Relaxed structures: Fm-3m Pt(111) on F-43m CdTe(111)B

12 cells of Pt(111) on 4 of CdTe(111)B, with [11-2] along [10-1]; the film is strained by −4.2% and −4.2% in the plane and +5.7% along its normal. The learned potential PET-MAD placed the film on the substrate, for up to three pairs of terminations. DFT then relaxed up to 6 Å on each side of the interface, with the rest of the substrate held and the rest of the film rigid, and the same atoms of each slab alone.

The interface (Cd24Pt72Te24), relaxed in r2SCAN+rVV10:
120
Lattice="9.2304 0 0 4.6152 7.9938 0 0 0 50.4" pbc="T T F"
Te 2.314 3.997 7.526
Cd 2.31 1.56 9.213
Cd 4.422 5.212 9.22
Cd 9.438 5.22 9.222
Te 6.926 6.665 9.877
Cd 6.931 1.343 10.33
Te 4.593 2.676 10.54
Te 9.264 2.684 10.538
Te 11.545 6.642 10.537
Cd 4.615 2.665 13.309
Cd 9.23 2.665 13.309
Cd 6.923 6.662 13.309
Cd 11.538 6.662 13.309
Te 0 0 14.251
Te 4.615 0 14.251
Te 2.308 3.997 14.251
Te 6.923 3.997 14.251
Cd 0 0 17.078
Cd 4.615 0 17.078
Cd 2.308 3.997 17.078
Cd 6.923 3.997 17.078
Te 2.308 1.332 18.02
Te 6.923 1.332 18.02
Te 4.615 5.329 18.02
Te 9.23 5.329 18.02
Cd 2.308 1.332 20.846
Cd 6.923 1.332 20.846
Cd 4.615 5.329 20.846
Cd 9.23 5.329 20.846
Te 4.615 2.665 21.788
Te 9.23 2.665 21.788
Te 6.923 6.662 21.788
Te 11.538 6.662 21.788
Cd 4.566 2.611 24.586
Cd 9.213 2.693 24.59
Cd 6.813 6.677 24.584
Cd 11.489 6.646 24.678
Te 6.86 3.996 25.492
Te 9.185 0.065 25.605
Te 2.299 3.931 25.602
Te 9.105 7.966 25.57
Cd 3.525 0.136 28.305
Cd 0.544 0.826 28.342
Cd 2.636 3.02 28.342
Cd 6.808 4.094 28.316
Te 6.658 1.139 28.602
Te 9.432 5.371 28.588
Te 4.29 5.603 28.582
Pt 1.475 0.049 30.745
Pt 3.752 1.401 30.685
Pt 8.368 1.374 30.703
Pt 6.055 2.729 30.715
Pt 10.665 2.69 30.736
Pt 3.75 4.032 30.743
Pt 8.385 4.027 30.727
Pt 6.06 5.404 30.704
Pt 8.376 6.723 30.738
Pt 6.051 0.029 30.909
Pt 10.687 5.361 30.906
Pt 12.985 6.737 30.89
Pt 3.736 2.718 33.145
Pt 8.37 2.716 33.147
Pt 6.059 4.029 33.143
Pt 3.739 0.047 33.159
Pt 8.367 0.046 33.227
Pt 1.438 1.375 33.221
Pt 8.361 5.378 33.247
Pt 6.062 6.699 33.2
Pt 6.053 1.394 33.284
Pt 10.669 4.037 33.273
Pt 3.75 5.368 33.289
Pt 10.669 6.72 33.288
Pt 1.426 0.029 35.628
Pt 3.727 1.368 35.584
Pt 8.348 1.379 35.602
Pt 6.033 2.708 35.638
Pt 10.65 2.694 35.646
Pt 3.727 4.025 35.634
Pt 8.343 4.026 35.624
Pt 6.036 5.358 35.6
Pt 8.343 6.7 35.639
Pt 6.038 0.041 35.666
Pt 10.652 5.363 35.661
Pt 12.966 6.706 35.665
Pt 3.616 0.009 38.048
Pt 8.231 0.009 38.048
Pt 1.308 1.341 38.048
Pt 5.923 1.341 38.048
Pt 3.616 2.674 38.048
Pt 8.231 2.674 38.048
Pt 5.923 4.006 38.048
Pt 10.538 4.006 38.048
Pt 3.616 5.338 38.048
Pt 8.231 5.338 38.048
Pt 5.923 6.671 38.048
Pt 10.539 6.671 38.048
Pt 0.537 0.003 40.438
Pt 5.152 0.003 40.438
Pt 2.845 1.335 40.438
Pt 7.46 1.335 40.438
Pt 5.152 2.668 40.438
Pt 9.767 2.668 40.438
Pt 2.845 4 40.438
Pt 7.46 4 40.438
Pt 5.152 5.332 40.438
Pt 9.767 5.332 40.438
Pt 7.46 6.665 40.438
Pt 12.075 6.665 40.438
Pt 2.071 0.004 42.879
Pt 6.686 0.004 42.879
Pt 4.379 1.336 42.879
Pt 8.994 1.336 42.879
Pt 2.071 2.669 42.879
Pt 6.686 2.669 42.879
Pt 4.379 4.001 42.879
Pt 8.994 4.001 42.879
Pt 6.686 5.333 42.879
Pt 11.302 5.333 42.879
Pt 4.379 6.666 42.879
Pt 8.994 6.666 42.879

The strained slab of Fm-3m Pt(111) alone (Pt72), relaxed in r2SCAN+rVV10:
72
Lattice="9.2304 0 0 4.6152 7.9938 0 0 0 25.6" pbc="T T F"
Pt 2.07 0.218 6.806
Pt 6.685 0.218 6.805
Pt 4.377 1.55 6.806
Pt 8.992 1.55 6.806
Pt 2.07 2.882 6.806
Pt 6.685 2.882 6.806
Pt 4.377 4.215 6.806
Pt 8.992 4.215 6.806
Pt 6.685 5.547 6.806
Pt 11.3 5.547 6.806
Pt 4.377 6.879 6.806
Pt 8.993 6.879 6.806
Pt 1.086 1.185 9.229
Pt 5.701 1.185 9.229
Pt 3.394 2.517 9.229
Pt 8.009 2.517 9.229
Pt 5.701 3.85 9.229
Pt 10.317 3.85 9.229
Pt 3.394 5.182 9.229
Pt 8.009 5.182 9.229
Pt 5.701 6.514 9.229
Pt 10.317 6.514 9.229
Pt 8.009 7.847 9.229
Pt 12.624 7.847 9.229
Pt 2.294 0.594 11.621
Pt 6.909 0.594 11.621
Pt 4.601 1.926 11.621
Pt 9.216 1.926 11.621
Pt 2.294 3.258 11.621
Pt 6.909 3.258 11.621
Pt 4.601 4.591 11.621
Pt 9.216 4.591 11.621
Pt 6.909 5.923 11.621
Pt 11.524 5.923 11.621
Pt 4.601 7.255 11.621
Pt 9.216 7.255 11.621
Pt 3.523 0.053 14.021
Pt 8.139 0.053 14.021
Pt 1.216 1.385 14.021
Pt 5.831 1.385 14.021
Pt 3.523 2.718 14.021
Pt 8.139 2.718 14.021
Pt 5.831 4.05 14.021
Pt 10.446 4.05 14.021
Pt 3.523 5.382 14.021
Pt 8.139 5.382 14.021
Pt 5.831 6.714 14.021
Pt 10.446 6.714 14.021
Pt 0.445 0.047 16.41
Pt 5.06 0.047 16.41
Pt 2.752 1.379 16.41
Pt 7.367 1.379 16.41
Pt 5.06 2.712 16.41
Pt 9.675 2.712 16.41
Pt 2.752 4.044 16.41
Pt 7.367 4.044 16.41
Pt 5.06 5.376 16.41
Pt 9.675 5.376 16.41
Pt 7.367 6.708 16.41
Pt 11.983 6.708 16.41
Pt 1.979 0.048 18.852
Pt 6.594 0.048 18.852
Pt 4.286 1.38 18.852
Pt 8.902 1.38 18.852
Pt 1.979 2.712 18.852
Pt 6.594 2.712 18.852
Pt 4.286 4.045 18.852
Pt 8.902 4.045 18.852
Pt 6.594 5.377 18.852
Pt 11.209 5.377 18.852
Pt 4.286 6.709 18.852
Pt 8.902 6.709 18.852

The interface (Cd24Pt72Te24), relaxed in r2SCAN+rVV10:
120
Lattice="9.2304 0 0 4.6152 7.9938 0 0 0 48" pbc="T T F"
Cd 11.536 4.221 7.048
Cd 9.428 7.893 7.047
Cd 13.668 7.9 7.047
Te 2.317 1.34 7.096
Te 6.928 1.641 7.071
Te 4.873 5.19 7.066
Te 8.969 5.186 7.062
Cd 2.31 1.333 9.941
Cd 6.924 1.347 9.894
Cd 4.63 5.322 9.891
Cd 9.219 5.322 9.888
Te 4.615 2.665 10.863
Te 9.23 2.665 10.863
Te 6.923 6.662 10.863
Te 11.538 6.662 10.863
Cd 4.615 2.665 13.689
Cd 9.23 2.665 13.689
Cd 6.923 6.662 13.689
Cd 11.538 6.662 13.689
Te 0 0 14.631
Te 4.615 0 14.631
Te 2.308 3.997 14.631
Te 6.923 3.997 14.631
Cd 0 0 17.457
Cd 4.615 0 17.457
Cd 2.308 3.997 17.457
Cd 6.923 3.997 17.457
Te 2.308 1.332 18.4
Te 6.923 1.332 18.4
Te 4.615 5.329 18.4
Te 9.23 5.329 18.4
Cd 2.308 1.332 21.226
Cd 6.923 1.332 21.226
Cd 4.615 5.329 21.226
Cd 9.23 5.329 21.226
Te 9.268 2.631 22.145
Te 6.917 6.715 22.125
Te 4.582 2.644 22.184
Te 11.521 6.652 22.292
Te 6.623 3.859 24.577
Cd 6.755 6.842 24.939
Cd 9.144 2.369 24.965
Cd 11.237 6.517 25.138
Te 4.448 0.09 26.089
Te 11.354 3.83 26.077
Te 13.6 7.803 26.102
Cd 4.988 3.111 26.589
Cd 8.125 4.753 26.686
Pt 11.298 3.779 28.691
Pt 6.692 6.435 28.745
Pt 9.003 7.774 28.679
Pt 13.624 7.774 28.697
Pt 8.99 2.448 28.793
Pt 4.389 5.11 28.786
Pt 2.067 1.106 28.886
Pt 6.697 1.117 28.854
Pt 6.684 3.773 28.921
Pt 11.321 6.45 28.869
Pt 4.367 2.433 29.041
Pt 9.023 5.126 29.069
Pt 1.006 0.287 31.238
Pt 5.626 0.295 31.238
Pt 10.248 2.964 31.205
Pt 3.324 4.286 31.224
Pt 7.947 6.954 31.192
Pt 12.568 6.963 31.224
Pt 7.939 1.631 31.31
Pt 5.635 5.625 31.291
Pt 3.304 1.612 31.372
Pt 5.635 2.959 31.395
Pt 7.935 4.286 31.4
Pt 10.273 5.632 31.383
Pt 2.174 0.915 33.726
Pt 6.803 0.924 33.716
Pt 9.114 2.257 33.703
Pt 2.188 3.588 33.661
Pt 4.494 4.923 33.705
Pt 6.805 6.258 33.698
Pt 11.436 6.264 33.73
Pt 4.495 7.586 33.657
Pt 9.11 7.584 33.66
Pt 4.488 2.252 33.754
Pt 6.802 3.592 33.768
Pt 9.121 4.925 33.757
Pt 1.104 0.135 36.125
Pt 5.719 0.135 36.125
Pt 3.412 1.467 36.125
Pt 8.027 1.467 36.125
Pt 5.719 2.8 36.125
Pt 10.335 2.8 36.125
Pt 3.412 4.132 36.125
Pt 8.027 4.132 36.125
Pt 5.719 5.464 36.125
Pt 10.335 5.464 36.125
Pt 8.027 6.796 36.125
Pt 12.642 6.796 36.125
Pt 2.641 0.129 38.514
Pt 7.256 0.129 38.514
Pt 4.948 1.461 38.514
Pt 9.563 1.461 38.514
Pt 2.641 2.793 38.514
Pt 7.256 2.793 38.514
Pt 4.948 4.126 38.514
Pt 9.563 4.126 38.514
Pt 7.256 5.458 38.514
Pt 11.871 5.458 38.514
Pt 4.948 6.79 38.514
Pt 9.563 6.79 38.514
Pt 4.175 0.13 40.955
Pt 8.79 0.13 40.955
Pt 1.867 1.462 40.955
Pt 6.482 1.462 40.955
Pt 4.175 2.794 40.955
Pt 8.79 2.794 40.955
Pt 6.482 4.127 40.955
Pt 11.098 4.127 40.955
Pt 4.175 5.459 40.955
Pt 8.79 5.459 40.955
Pt 6.482 6.791 40.955
Pt 11.098 6.791 40.955
